Relaxed structures from a DFT study of Sn on Si's site at the C core of the basal 90° Shockley partial in SiC (P63mc)

They can include metastable forms and reference structures, such as a clean host or a free molecule. Learned potentials proposed many of the starting structures, and made any amorphous part.

The defect in the dipole's cell (C448Si447Sn, charge -1, net moment 0.9 μB), relaxed in r2SCAN:
896
Lattice="19.5527 -20.1928 -1.5565 17.7566 20.1928 1.5522 0 0 12.3107" pbc="T T T"
C 8.89 -5.507 -0.064
C 17.571 -17.966 -0.015
Si 19.36 -17.342 -0.009
C 19.453 -15.448 -0.011
Si 15.942 -14.797 -0.011
Si 21.241 -14.824 -0.012
C 15.974 -12.905 -0.012
C 21.287 -12.919 -0.012
Si 14.21 -12.278 -0.012
Si 19.515 -12.288 -0.012
Si 24.849 -12.294 -0.022
C 14.207 -10.403 -0.014
C 19.522 -10.394 -0.012
C 24.863 -10.386 -0.014
Si 12.432 -9.794 -0.015
Si 17.744 -9.767 -0.012
Si 28.434 -9.753 -0.016
Si 23.082 -9.749 -0.012
C 12.413 -7.92 -0.021
C 17.722 -7.873 -0.012
C 23.075 -7.839 -0.01
C 28.443 -7.826 -0.009
Si 8.884 -7.356 -0.036
Si 14.173 -7.286 -0.014
Si 19.491 -7.241 -0.01
Si 24.858 -7.194 -0.009
Si 30.235 -7.202 -0.017
C 14.133 -5.409 -0.011
C 19.438 -5.35 -0.009
C 24.83 -5.283 -0.004
C 30.261 -5.287 -0.021
Si 10.647 -4.894 -0.022
Si 5.408 -4.813 -0.021
Si 15.878 -4.751 -0.008
Si 21.203 -4.705 -0.01
Si 32.081 -4.689 -0.012
Si 26.619 -4.616 0.03
C 10.658 -3.064 -0.013
C 5.489 -2.927 -0.018
C 15.78 -2.86 -0.002
C 21.089 -2.81 -0.012
C 32.161 -2.784 -0.017
Si 13.996 -2.259 0
Si 3.786 -2.238 0.011
Si 19.269 -2.198 -0.007
Si 24.644 -2.114 0.011
Si 30.374 -2.107 -0.029
C 13.797 -0.372 0.023
C 19.059 -0.313 -0.004
C 36.004 -0.306 -0.007
C 26.564 -2.683 0.09
C 4.048 -0.346 0.073
Si 5.927 0.245 0.126
Si 12.008 0.223 0.061
Si 27.17 0.537 0.37
Si 9.429 0.168 1.162
C 9.078 2.034 1.237
C 8.074 -3.026 1.36
Si 25.08 0.534 1.403
C 20.217 -17.982 1.533
Si 22.018 -17.364 1.536
C 22.117 -15.465 1.53
C 16.806 -15.432 1.527
Si 18.585 -14.811 1.527
Si 23.917 -14.845 1.525
C 13.329 -12.884 1.527
C 18.627 -12.912 1.527
C 23.958 -12.93 1.523
Si 16.861 -12.284 1.526
Si 22.181 -12.292 1.526
C 11.551 -10.413 1.525
C 16.862 -10.399 1.526
C 22.191 -10.389 1.527
C 27.541 -10.398 1.523
Si 9.775 -9.81 1.522
Si 15.087 -9.779 1.526
Si 20.409 -9.76 1.528
Si 25.759 -9.747 1.526
C 9.766 -7.946 1.51
C 15.065 -7.895 1.524
C 20.391 -7.86 1.529
C 25.762 -7.826 1.529
Si 11.531 -7.329 1.524
Si 16.826 -7.258 1.527
Si 22.167 -7.222 1.529
Si 27.549 -7.183 1.535
C 6.257 -5.458 1.515
C 11.512 -5.468 1.527
C 16.775 -5.372 1.53
C 22.119 -5.328 1.53
C 27.557 -5.265 1.546
Si 8.03 -4.877 1.456
Si 13.246 -4.792 1.527
Si 18.529 -4.727 1.53
Si 23.893 -4.673 1.533
Si 29.384 -4.654 1.532
C 2.882 -2.877 1.539
C 13.175 -2.902 1.538
C 18.416 -2.834 1.533
C 23.777 -2.78 1.535
C 29.453 -2.759 1.533
Si 6.372 -2.356 1.526
Si 11.404 -2.32 1.521
Si 16.614 -2.218 1.54
Si 21.941 -2.174 1.532
Si 33.115 -2.173 1.527
C 1.331 -0.32 1.549
C 21.694 -0.292 1.53
C 33.357 -0.284 1.5
Si 19.896 0.328 1.539
Si 35.156 0.336 1.522
Si 29.926 0.396 1.524
C 3.31 2.192 1.537
C 14.39 2.176 1.548
C 19.727 2.22 1.541
Si 10.794 2.749 1.482
Si 5.12 2.793 1.528
Si 16.159 2.82 1.545
Si 21.471 2.864 1.539
Si 31.857 2.892 1.542
C 5.247 4.701 1.539
C 10.689 4.659 1.531
C 16.072 4.711 1.542
C 21.399 4.749 1.544
C 31.922 4.779 1.543
Si 12.473 5.315 1.537
Si 7.047 5.357 1.499
Si 17.841 5.354 1.542
Si 23.15 5.403 1.55
Si 28.429 5.455 1.547
C 12.448 7.228 1.539
C 17.801 7.25 1.542
C 7.072 7.265 1.514
C 23.12 7.281 1.546
C 28.428 7.32 1.542
Si 10.661 7.867 1.536
Si 16.015 7.869 1.543
Si 21.344 7.886 1.543
Si 26.654 7.913 1.547
C 10.661 9.782 1.539
C 16.008 9.764 1.544
C 21.33 9.763 1.542
C 26.645 9.774 1.537
Si 14.23 10.402 1.543
Si 19.559 10.395 1.543
Si 24.869 10.381 1.539
C 24.867 12.248 1.534
C 14.252 12.308 1.546
C 19.572 12.285 1.544
Si 16.04 12.929 1.546
Si 21.347 12.897 1.541
C 16.095 14.822 1.549
C 21.389 14.778 1.542
Si 17.889 15.448 1.549
Si 27.661 -2.091 1.607
C 11.169 -0.435 1.58
C 16.397 -0.333 1.557
Si 3.134 0.3 1.567
Si 14.576 0.282 1.581
C 30.082 2.288 1.557
C 24.911 2.386 1.55
Si 26.664 2.99 1.601
C 26.666 4.845 1.572
C 18 17.343 1.554
Si 16.252 17.994 1.551
C 28.155 -0.239 1.736
C 6.741 -0.517 1.766
C 8.286 -0.514 2.467
Si 8.812 -2.356 2.903
Sn 7.913 2.712 2.912
Si 8.884 -7.343 3.043
C 8.88 -5.483 3.018
Si 10.62 -4.835 3.047
Si 24.685 -2.118 3.044
C 30.818 -0.25 3.014
C 24.41 -0.236 3
Si 22.556 0.36 3.048
C 7.957 4.839 3.036
C 17.567 -17.966 3.066
Si 19.356 -17.342 3.069
C 19.451 -15.448 3.068
Si 15.951 -14.785 3.066
Si 21.239 -14.822 3.068
C 15.98 -12.898 3.067
C 21.286 -12.918 3.065
Si 14.212 -12.28 3.067
Si 19.514 -12.288 3.066
Si 24.852 -12.297 3.063
C 14.209 -10.406 3.065
C 19.521 -10.394 3.067
C 24.864 -10.387 3.065
Si 12.435 -9.799 3.063
Si 17.743 -9.768 3.066
Si 23.083 -9.75 3.066
Si 28.434 -9.753 3.066
C 12.42 -7.93 3.057
C 17.721 -7.874 3.066
C 23.075 -7.84 3.067
C 28.443 -7.826 3.074
Si 14.175 -7.287 3.061
Si 19.49 -7.241 3.067
Si 24.858 -7.195 3.069
Si 30.235 -7.203 3.076
C 14.136 -5.41 3.062
C 19.436 -5.352 3.07
C 24.832 -5.286 3.069
C 30.263 -5.288 3.084
Si 5.408 -4.819 3.064
Si 15.877 -4.748 3.069
Si 21.201 -4.707 3.069
Si 32.087 -4.697 3.074
Si 26.622 -4.618 3.075
C 5.492 -2.942 3.072
C 10.579 -2.94 3.053
C 15.774 -2.855 3.076
C 21.082 -2.815 3.07
C 32.181 -2.804 3.078
C 26.572 -2.687 3.078
Si 3.772 -2.259 3.082
Si 13.983 -2.251 3.083
Si 19.266 -2.199 3.073
Si 30.412 -2.111 3.07
C 3.942 -0.372 3.113
C 13.703 -0.37 3.138
C 19.049 -0.315 3.072
C 35.992 -0.304 3.075
Si 0.493 0.322 3.094
Si 17.25 0.31 3.084
Si 32.561 0.361 3.051
C 5.861 2.078 3.076
C 11.664 2.113 3.083
C 17.074 2.203 3.081
C 22.356 2.247 3.08
C 32.707 2.254 3.075
C 27.526 2.376 3.147
Si 13.456 2.779 3.088
Si 18.828 2.842 3.078
Si 24.073 2.929 3.1
Si 34.483 2.871 3.077
Si 29.277 2.996 3.091
C 13.38 4.68 3.08
C 18.744 4.73 3.08
C 24.032 4.8 3.099
C 29.302 4.849 3.082
Si 9.775 5.322 3.068
Si 15.16 5.334 3.082
Si 20.503 5.373 3.081
Si 25.785 5.442 3.106
Si 31.073 5.434 3.081
C 9.776 7.24 3.076
C 15.125 7.238 3.081
C 20.465 7.261 3.082
C 25.772 7.309 3.09
Si 7.979 7.875 3.071
Si 13.336 7.861 3.082
Si 18.685 7.877 3.081
Si 23.996 7.902 3.085
Si 29.314 7.916 3.081
C 13.333 9.768 3.083
C 18.673 9.764 3.081
C 23.985 9.768 3.079
Si 11.554 10.424 3.082
Si 16.899 10.398 3.082
Si 22.213 10.389 3.08
C 11.569 12.346 3.085
C 16.919 12.295 3.084
C 22.218 12.269 3.079
Si 18.699 12.916 3.084
Si 23.991 12.867 3.073
Si 13.367 12.952 3.084
C 18.751 14.804 3.086
C 13.411 14.851 3.085
Si 20.536 15.424 3.083
Si 15.221 15.466 3.087
C 15.325 17.363 3.088
Si 18.904 17.978 3.094
Si 5.72 0.211 3.152
Si 11.821 0.212 3.182
Si 27.877 0.563 3.442
Si 8.353 0.186 4.326
C 8.059 -3.011 4.493
Si 29.968 0.538 4.471
C 20.212 -17.978 4.612
Si 22.013 -17.357 4.621
C 22.115 -15.461 4.606
C 16.804 -15.435 4.606
Si 18.585 -14.81 4.608
Si 23.914 -14.848 4.599
C 13.325 -12.891 4.606
C 18.627 -12.912 4.606
C 23.955 -12.933 4.6
Si 16.861 -12.283 4.606
Si 22.179 -12.293 4.604
C 11.552 -10.413 4.602
C 16.861 -10.397 4.606
C 22.191 -10.391 4.605
C 27.541 -10.398 4.603
Si 9.775 -9.812 4.597
Si 15.087 -9.777 4.603
Si 20.41 -9.76 4.605
Si 25.761 -9.747 4.604
C 9.767 -7.948 4.582
C 15.064 -7.893 4.603
C 20.393 -7.858 4.606
C 25.761 -7.825 4.608
Si 11.53 -7.327 4.587
Si 16.825 -7.258 4.605
Si 22.17 -7.22 4.607
Si 27.545 -7.175 4.613
C 6.257 -5.465 4.596
C 11.51 -5.464 4.579
C 16.774 -5.372 4.608
C 22.126 -5.323 4.608
C 27.535 -5.242 4.625
Si 8.021 -4.872 4.553
Si 13.251 -4.802 4.601
Si 18.528 -4.726 4.609
Si 23.904 -4.667 4.606
Si 29.339 -4.604 4.609
C 2.884 -2.873 4.624
C 13.186 -2.922 4.611
C 18.414 -2.834 4.612
C 23.811 -2.765 4.598
C 29.337 -2.631 4.605
Si 11.419 -2.372 4.627
Si 6.375 -2.303 4.61
Si 16.614 -2.218 4.615
Si 21.952 -2.172 4.602
Si 33.125 -2.174 4.609
C 1.346 -0.321 4.644
C 16.408 -0.332 4.622
C 21.695 -0.293 4.579
C 33.356 -0.284 4.607
Si 14.598 0.284 4.639
Si 19.895 0.327 4.6
Si 35.154 0.338 4.619
Si 25.119 0.387 4.599
C 8.877 2.01 4.634
C 3.325 2.188 4.649
C 14.402 2.178 4.622
C 19.723 2.22 4.615
C 24.958 2.285 4.631
C 30.14 2.389 4.62
Si 10.701 2.674 4.618
Si 5.144 2.781 4.65
Si 16.165 2.823 4.62
Si 21.465 2.864 4.616
Si 31.891 2.935 4.618
C 10.656 4.62 4.611
C 5.253 4.692 4.618
C 16.075 4.713 4.619
C 21.396 4.75 4.62
C 26.664 4.833 4.648
C 31.941 4.807 4.618
Si 7.054 5.34 4.606
Si 12.454 5.295 4.618
Si 17.843 5.355 4.619
Si 23.143 5.415 4.626
Si 28.429 5.445 4.63
C 12.44 7.217 4.619
C 7.076 7.256 4.619
C 17.802 7.25 4.62
C 23.116 7.289 4.623
C 28.428 7.314 4.622
Si 10.659 7.868 4.618
Si 16.016 7.869 4.62
Si 21.341 7.889 4.621
Si 26.654 7.912 4.625
C 10.661 9.782 4.622
C 16.008 9.764 4.621
C 21.328 9.765 4.619
C 26.645 9.772 4.614
Si 14.23 10.405 4.621
Si 19.558 10.395 4.62
Si 24.87 10.383 4.616
C 14.251 12.311 4.623
C 19.571 12.284 4.622
C 24.868 12.253 4.611
Si 16.04 12.93 4.623
Si 21.346 12.896 4.62
C 16.094 14.823 4.625
C 21.387 14.776 4.621
Si 17.889 15.45 4.626
C 17.999 17.346 4.632
Si 16.248 17.995 4.63
Si 27.381 -2.063 4.673
C 6.591 -0.406 4.688
Si 3.159 0.296 4.67
Si 26.67 2.972 4.674
C 11.028 -0.545 4.841
C 26.893 -0.232 4.798
C 9.488 -0.591 5.533
Si 8.979 -2.407 5.975
C 17.57 -17.966 6.143
C 19.453 -15.447 6.146
Si 15.941 -14.797 6.144
Si 21.241 -14.823 6.145
C 15.974 -12.905 6.143
C 21.286 -12.918 6.144
Si 14.21 -12.278 6.143
Si 19.515 -12.288 6.144
Si 24.855 -12.307 6.137
C 14.206 -10.403 6.141
C 19.522 -10.394 6.144
C 24.867 -10.394 6.142
Si 12.432 -9.794 6.14
Si 17.744 -9.766 6.144
Si 23.085 -9.753 6.143
Si 28.435 -9.755 6.142
C 12.413 -7.92 6.135
C 17.722 -7.873 6.144
C 23.077 -7.842 6.145
C 28.443 -7.827 6.147
Si 8.884 -7.357 6.118
Si 14.173 -7.286 6.141
Si 19.491 -7.241 6.145
Si 24.858 -7.195 6.147
Si 30.235 -7.202 6.139
C 8.89 -5.509 6.091
C 14.132 -5.408 6.145
C 19.438 -5.35 6.146
C 30.261 -5.287 6.135
Si 10.648 -4.897 6.135
Si 5.407 -4.815 6.134
Si 15.877 -4.75 6.147
Si 21.203 -4.705 6.146
Si 32.081 -4.689 6.144
C 10.66 -3.07 6.147
C 5.488 -2.929 6.136
C 21.088 -2.81 6.143
C 32.161 -2.784 6.139
Si 19.269 -2.198 6.149
Si 30.374 -2.107 6.126
C 24.234 -0.261 6.103
C 30.639 -0.217 6.079
Si 22.491 0.351 6.128
Si 32.495 0.372 6.125
Si 7.958 2.716 6.117
C 7.958 4.648 6.127
Si 9.76 5.286 6.145
Si 19.359 -17.341 6.151
C 24.83 -5.283 6.152
Si 26.619 -4.616 6.186
C 15.777 -2.859 6.155
C 26.564 -2.683 6.245
Si 13.992 -2.257 6.157
Si 3.786 -2.239 6.166
Si 24.644 -2.114 6.167
C 13.789 -0.369 6.182
C 4.047 -0.347 6.226
C 19.059 -0.313 6.151
C 36.004 -0.306 6.151
Si 11.995 0.226 6.228
Si 0.488 0.324 6.17
Si 17.245 0.31 6.164
C 6.093 2.139 6.182
C 11.709 2.12 6.152
C 17.072 2.202 6.161
C 22.347 2.246 6.15
C 32.694 2.255 6.155
C 27.515 2.353 6.225
Si 13.476 2.793 6.157
Si 18.828 2.84 6.157
Si 24.067 2.933 6.153
Si 29.27 2.946 6.174
Si 34.476 2.865 6.158
C 13.387 4.688 6.156
C 18.744 4.728 6.158
C 24.03 4.802 6.158
C 29.294 4.819 6.167
Si 15.163 5.338 6.156
Si 20.503 5.371 6.16
Si 25.785 5.441 6.18
Si 31.066 5.421 6.159
C 9.761 7.217 6.152
C 15.127 7.24 6.158
C 20.465 7.261 6.16
C 25.771 7.308 6.166
Si 7.979 7.878 6.153
Si 13.337 7.859 6.157
Si 18.685 7.877 6.159
Si 23.996 7.901 6.162
Si 29.314 7.917 6.158
C 13.335 9.765 6.159
C 18.673 9.763 6.159
C 23.985 9.768 6.156
Si 11.557 10.419 6.161
Si 16.899 10.398 6.16
Si 22.212 10.388 6.158
C 11.575 12.335 6.164
C 16.918 12.296 6.162
C 22.217 12.267 6.157
Si 13.369 12.949 6.164
Si 18.699 12.917 6.161
Si 23.991 12.863 6.152
C 13.417 14.847 6.167
C 18.751 14.805 6.164
Si 20.536 15.426 6.164
Si 15.223 15.466 6.166
C 15.332 17.362 6.169
Si 18.906 17.978 6.176
Si 5.925 0.243 6.279
Si 27.17 0.537 6.525
Si 9.406 0.196 7.363
C 8.07 -3.037 7.518
Si 8.029 -4.884 7.612
Si 25.08 0.534 7.558
C 8.97 2.093 7.586
C 20.225 -17.98 7.688
Si 22.031 -17.363 7.691
C 22.118 -15.464 7.686
C 16.805 -15.432 7.682
Si 18.583 -14.81 7.682
Si 23.918 -14.849 7.679
C 13.329 -12.884 7.682
C 18.626 -12.911 7.682
C 23.957 -12.936 7.678
Si 16.86 -12.283 7.681
Si 22.181 -12.294 7.681
C 11.551 -10.413 7.68
C 16.862 -10.398 7.681
C 22.192 -10.391 7.682
C 27.542 -10.405 7.679
Si 9.775 -9.811 7.677
Si 15.087 -9.779 7.681
Si 20.41 -9.761 7.683
Si 25.761 -9.751 7.681
C 9.766 -7.947 7.665
C 15.064 -7.895 7.679
C 20.392 -7.86 7.684
C 25.763 -7.829 7.685
Si 11.532 -7.331 7.68
Si 16.826 -7.258 7.683
Si 22.168 -7.224 7.684
Si 27.549 -7.184 7.69
C 6.256 -5.46 7.67
C 11.512 -5.471 7.684
C 16.775 -5.372 7.685
C 22.12 -5.329 7.686
C 27.556 -5.265 7.702
Si 13.244 -4.791 7.683
Si 18.529 -4.727 7.686
Si 23.893 -4.674 7.688
Si 29.384 -4.654 7.688
C 2.886 -2.873 7.697
C 13.171 -2.9 7.696
C 18.416 -2.834 7.688
C 23.777 -2.78 7.69
C 29.453 -2.758 7.688
Si 6.371 -2.361 7.681
Si 11.399 -2.317 7.68
Si 16.614 -2.218 7.695
Si 21.941 -2.174 7.687
Si 33.115 -2.173 7.683
C 11.16 -0.426 7.749
C 1.339 -0.318 7.707
C 16.397 -0.333 7.712
C 21.695 -0.292 7.684
C 33.357 -0.284 7.656
Si 3.146 0.304 7.725
Si 14.577 0.283 7.736
Si 19.897 0.328 7.694
Si 35.155 0.337 7.679
Si 29.926 0.396 7.679
C 3.345 2.194 7.707
C 14.393 2.176 7.706
C 19.729 2.22 7.695
C 30.081 2.288 7.712
C 24.911 2.386 7.705
Si 5.173 2.797 7.699
Si 10.756 2.755 7.674
Si 16.161 2.821 7.7
Si 21.472 2.864 7.693
Si 31.856 2.892 7.697
C 5.247 4.7 7.693
C 10.691 4.66 7.686
C 16.072 4.712 7.697
C 21.399 4.749 7.699
C 26.666 4.845 7.727
C 31.922 4.779 7.698
Si 7.055 5.311 7.667
Si 12.472 5.315 7.694
Si 17.841 5.354 7.697
Si 23.15 5.403 7.705
Si 28.429 5.455 7.702
C 7.081 7.234 7.684
C 12.447 7.226 7.696
C 17.801 7.25 7.698
C 23.121 7.282 7.701
C 28.428 7.32 7.697
Si 10.656 7.856 7.694
Si 16.015 7.869 7.698
Si 21.344 7.886 7.699
Si 26.654 7.913 7.702
C 10.66 9.775 7.698
C 16.008 9.764 7.699
C 21.33 9.763 7.697
C 26.645 9.774 7.692
Si 14.23 10.402 7.699
Si 19.559 10.395 7.698
Si 24.869 10.38 7.694
C 24.866 12.248 7.689
C 14.252 12.308 7.702
C 19.572 12.285 7.699
Si 16.04 12.929 7.702
Si 21.347 12.896 7.697
C 16.095 14.822 7.704
C 21.388 14.777 7.699
Si 17.889 15.448 7.705
C 18 17.343 7.712
Si 16.252 17.994 7.708
Si 27.66 -2.091 7.762
Si 26.664 2.99 7.756
C 6.742 -0.527 7.915
C 28.155 -0.239 7.892
C 8.275 -0.537 8.627
Si 8.807 -2.365 9.06
Si 7.941 2.718 9.118
C 17.566 -17.965 9.219
Si 19.354 -17.341 9.22
C 19.45 -15.447 9.222
Si 15.951 -14.785 9.222
Si 21.239 -14.821 9.222
C 15.98 -12.898 9.222
C 21.285 -12.917 9.22
Si 14.212 -12.28 9.223
Si 19.514 -12.288 9.221
Si 24.856 -12.309 9.214
C 14.209 -10.406 9.22
C 19.521 -10.394 9.222
C 24.868 -10.395 9.22
Si 12.435 -9.799 9.218
Si 17.743 -9.768 9.221
Si 23.085 -9.754 9.221
Si 28.435 -9.754 9.218
C 12.42 -7.931 9.213
C 17.721 -7.874 9.221
C 23.077 -7.842 9.223
C 28.443 -7.826 9.228
Si 8.884 -7.345 9.199
Si 14.175 -7.287 9.217
Si 19.49 -7.242 9.223
Si 24.859 -7.196 9.223
Si 30.235 -7.203 9.23
C 8.879 -5.486 9.174
C 14.136 -5.41 9.217
C 19.436 -5.352 9.225
C 24.832 -5.287 9.224
C 30.262 -5.288 9.239
Si 5.408 -4.82 9.22
Si 10.619 -4.837 9.203
Si 15.877 -4.749 9.224
Si 21.201 -4.707 9.224
Si 32.087 -4.697 9.229
Si 26.622 -4.618 9.23
C 5.494 -2.943 9.228
C 10.576 -2.943 9.21
C 15.775 -2.855 9.231
C 21.083 -2.815 9.225
C 32.18 -2.804 9.233
C 26.572 -2.687 9.233
Si 13.985 -2.251 9.238
Si 3.782 -2.248 9.236
Si 19.267 -2.2 9.228
Si 24.684 -2.118 9.199
Si 30.411 -2.111 9.225
C 19.05 -0.316 9.226
C 35.995 -0.303 9.23
C 24.41 -0.236 9.156
C 30.817 -0.25 9.169
Si 0.498 0.323 9.25
Si 17.253 0.31 9.239
Si 22.556 0.36 9.203
Si 32.56 0.361 9.206
C 6.063 2.132 9.223
C 11.672 2.116 9.239
C 17.079 2.204 9.234
C 22.356 2.247 9.235
C 32.705 2.254 9.231
Si 13.461 2.78 9.243
Si 18.831 2.843 9.232
Si 34.48 2.871 9.232
Si 29.277 2.996 9.247
C 7.955 4.642 9.183
C 13.381 4.68 9.235
C 18.745 4.73 9.235
C 29.301 4.849 9.237
Si 9.759 5.277 9.22
Si 15.161 5.334 9.237
Si 20.504 5.373 9.237
Si 31.073 5.434 9.236
C 9.761 7.209 9.231
C 15.125 7.238 9.237
C 20.466 7.261 9.237
C 25.772 7.309 9.245
Si 7.98 7.865 9.226
Si 13.335 7.86 9.237
Si 18.686 7.877 9.236
Si 23.996 7.901 9.24
Si 29.314 7.916 9.236
C 13.334 9.767 9.238
C 18.674 9.764 9.237
C 23.985 9.768 9.234
Si 11.554 10.421 9.237
Si 16.9 10.398 9.238
Si 22.212 10.388 9.235
C 11.57 12.344 9.24
C 16.919 12.296 9.239
C 22.217 12.267 9.235
Si 18.7 12.917 9.239
Si 23.99 12.865 9.228
Si 13.367 12.952 9.239
C 18.752 14.805 9.242
C 13.411 14.85 9.241
Si 20.537 15.426 9.24
Si 15.221 15.466 9.243
C 15.325 17.363 9.244
C 3.97 -0.351 9.267
C 13.707 -0.369 9.293
Si 5.762 0.24 9.302
Si 11.829 0.215 9.34
C 27.525 2.376 9.302
Si 24.073 2.929 9.255
C 24.032 4.8 9.255
Si 25.785 5.442 9.261
Si 18.907 17.98 9.25
Si 27.877 0.563 9.598
Si 8.34 0.206 10.441
C 8.053 -3.017 10.647
Si 29.968 0.538 10.627
C 8.799 2.073 10.627
C 9.767 -7.949 10.738
Si 11.53 -7.327 10.743
C 11.51 -5.463 10.735
Si 8.019 -4.875 10.709
C 21.695 -0.293 10.734
Si 10.692 2.681 10.747
Si 7.063 5.295 10.744
C 20.212 -17.978 10.757
Si 22.013 -17.357 10.758
C 22.115 -15.462 10.758
C 16.804 -15.435 10.761
Si 18.585 -14.81 10.762
Si 23.915 -14.848 10.753
C 13.326 -12.891 10.761
C 18.627 -12.912 10.761
C 23.955 -12.934 10.753
Si 16.861 -12.283 10.762
Si 22.179 -12.294 10.758
C 11.552 -10.413 10.757
C 16.862 -10.398 10.761
C 22.192 -10.391 10.76
C 27.542 -10.398 10.752
Si 9.775 -9.812 10.753
Si 15.087 -9.777 10.759
Si 20.41 -9.76 10.76
Si 25.761 -9.747 10.758
C 15.064 -7.893 10.758
C 20.393 -7.858 10.761
C 25.761 -7.825 10.763
Si 16.826 -7.258 10.76
Si 22.17 -7.22 10.762
Si 27.545 -7.175 10.767
C 6.256 -5.466 10.752
C 16.774 -5.372 10.762
C 22.126 -5.323 10.763
C 27.535 -5.242 10.78
Si 13.251 -4.803 10.756
Si 18.529 -4.727 10.764
Si 23.904 -4.667 10.761
Si 29.339 -4.604 10.764
C 2.889 -2.868 10.777
C 13.188 -2.924 10.765
C 18.415 -2.834 10.767
C 23.811 -2.765 10.754
C 29.336 -2.631 10.76
Si 11.422 -2.372 10.777
Si 6.375 -2.301 10.764
Si 16.617 -2.219 10.77
Si 21.953 -2.172 10.757
Si 33.125 -2.174 10.764
Si 27.381 -2.063 10.828
C 6.594 -0.405 10.846
C 1.355 -0.319 10.797
C 16.413 -0.333 10.777
C 33.356 -0.284 10.761
Si 3.172 0.3 10.822
Si 14.606 0.284 10.792
Si 19.895 0.327 10.756
Si 35.154 0.339 10.772
Si 25.119 0.387 10.755
C 3.359 2.19 10.79
C 14.415 2.178 10.771
C 19.723 2.22 10.771
C 24.958 2.285 10.787
C 30.139 2.389 10.775
Si 5.195 2.784 10.785
Si 16.172 2.824 10.772
Si 21.465 2.864 10.771
Si 31.89 2.935 10.773
Si 26.67 2.971 10.829
C 10.658 4.617 10.766
C 5.255 4.69 10.773
C 16.078 4.714 10.774
C 21.396 4.75 10.775
C 26.664 4.833 10.803
C 31.941 4.808 10.774
Si 12.456 5.294 10.772
Si 17.845 5.356 10.774
Si 23.143 5.415 10.781
Si 28.429 5.445 10.786
C 7.084 7.225 10.76
C 12.439 7.215 10.773
C 17.803 7.251 10.775
C 23.117 7.289 10.778
C 28.428 7.314 10.777
Si 10.655 7.856 10.771
Si 16.017 7.87 10.775
Si 21.342 7.889 10.776
Si 26.654 7.911 10.781
C 10.659 9.775 10.774
C 16.009 9.765 10.776
C 21.328 9.765 10.775
C 26.645 9.772 10.77
Si 14.231 10.405 10.776
Si 19.558 10.395 10.776
Si 24.87 10.382 10.771
C 14.252 12.311 10.778
C 19.571 12.284 10.777
C 24.868 12.252 10.766
Si 16.04 12.93 10.778
Si 21.346 12.896 10.775
C 16.095 14.823 10.781
C 21.387 14.776 10.776
Si 17.89 15.451 10.782
C 18.001 17.348 10.788
Si 16.25 17.996 10.785
C 11.038 -0.543 10.983
C 26.893 -0.232 10.953
C 9.493 -0.578 11.644
Si 8.978 -2.399 12.114
C 30.639 -0.217 12.234
Si 7.964 2.714 12.196
C 24.234 -0.261 12.258
Si 0.488 0.324 12.32
Si 17.246 0.309 12.32
Si 22.491 0.351 12.284
Si 32.495 0.372 12.28
C 6.097 2.141 12.344
C 11.731 2.118 12.276
C 17.073 2.202 12.316
C 22.347 2.246 12.306
C 32.694 2.255 12.31
Si 13.488 2.794 12.298
Si 18.829 2.84 12.313
Si 24.067 2.933 12.309
Si 29.27 2.946 12.33
Si 34.476 2.865 12.312
C 7.96 4.645 12.286
C 13.39 4.688 12.309
C 18.744 4.728 12.314
C 24.03 4.802 12.313
C 29.294 4.819 12.323
Si 9.761 5.285 12.301
Si 15.165 5.339 12.311
Si 20.504 5.372 12.315
Si 25.785 5.441 12.335
Si 31.066 5.421 12.314
C 9.761 7.216 12.31
C 15.128 7.24 12.313
C 20.465 7.261 12.315
C 25.771 7.308 12.321
Si 7.98 7.878 12.297
Si 13.337 7.859 12.31
Si 18.685 7.877 12.315
Si 23.996 7.901 12.317
Si 29.314 7.916 12.314
C 13.335 9.765 12.313
C 18.673 9.764 12.315
C 23.985 9.768 12.311
Si 11.557 10.419 12.312
Si 16.899 10.398 12.315
Si 22.212 10.388 12.313
C 11.575 12.335 12.317
C 16.919 12.296 12.317
C 22.217 12.267 12.312
Si 13.369 12.95 12.319
Si 18.7 12.918 12.316
Si 23.991 12.862 12.307
C 13.417 14.847 12.322
C 18.753 14.807 12.319
Si 20.538 15.429 12.318
Si 15.224 15.466 12.321
C 15.332 17.362 12.324
Si 18.91 17.98 12.33
C 27.515 2.353 12.381
